Relaxed point defects in Ir19Al17Si25 (Imm2)

Each is one defect in a periodic cell, named by the atoms that it adds and removes. Nearby atoms may have rearranged, and its site needn't be the most stable one. Unless it was free, the lattice is the bulk crystal's, which may come from another functional.

One Ir vacancy (Al17Ir18Si25), relaxed in r2SCAN:
60
Lattice="0 8.5102 0 -4.2587 -12.7653 -12.7043 -17.0349 -25.5305 -25.4086" pbc="T T T"
Ir -19.876 -34.041 -33.966
Al -19.162 -29.786 -33.885
Si -18.443 -32.659 -32.525
Si -18.443 -26.912 -32.525
Ir -17.035 -25.531 -31.091
Al -17.035 -27.657 -29.655
Al -17.035 -23.404 -29.655
Ir -17.035 -25.531 -28.237
Al -17.035 -21.275 -27.498
Si -15.652 -24.125 -26.801
Si -15.652 -18.426 -26.801
Ir -14.197 -25.531 -25.435
Al -14.902 -21.275 -25.417
Ir -12.776 -21.275 -24.023
Si -15.622 -18.398 -24.017
Si -15.622 -15.642 -24.017
Al -12.776 -17.02 -23.31
Si -14.155 -22.689 -22.603
Si -11.397 -22.689 -22.603
Si -14.155 -19.862 -22.603
Si -11.397 -19.862 -22.603
Ir -12.776 -18.44 -21.184
Al -10.649 -17.02 -21.18
Ir -12.776 -15.601 -21.184
Si -11.369 -19.894 -19.821
Si -11.369 -14.147 -19.821
Al -12.776 -17.02 -19.057
Si -9.92 -18.41 -18.342
Si -9.92 -15.631 -18.342
Ir -8.517 -14.185 -16.976
Al -10.648 -12.765 -16.965
Ir -8.517 -11.346 -16.976
Ir -11.356 -17.02 -16.94
Si -9.908 -15.619 -15.572
Si -7.126 -15.619 -15.572
Si -9.908 -9.912 -15.572
Si -7.126 -9.912 -15.572
Al -8.517 -12.765 -14.857
Ir -8.517 -8.51 -14.151
Si -5.642 -11.36 -14.097
Si -5.642 -5.661 -14.097
Ir -7.097 -12.765 -12.731
Al -8.517 -10.64 -12.734
Ir -4.259 -9.927 -12.655
Al -6.391 -8.51 -12.713
Ir -4.259 -7.093 -12.655
Al -8.517 -6.381 -12.734
Si -5.672 -5.633 -11.313
Si -5.672 -2.877 -11.313
Si -4.259 -8.51 -10.606
Ir -4.259 -4.255 -9.89
Ir -5.676 -8.51 -8.558
Al -4.259 -6.38 -8.499
Al -4.259 -2.13 -8.499
Ir -4.259 -4.255 -7.06
Al -4.259 0 -6.418
Si -2.856 -5.645 -5.637
Si -2.856 -2.866 -5.637
Al -2.128 0 -4.261
Ir -1.42 -4.255 -4.236
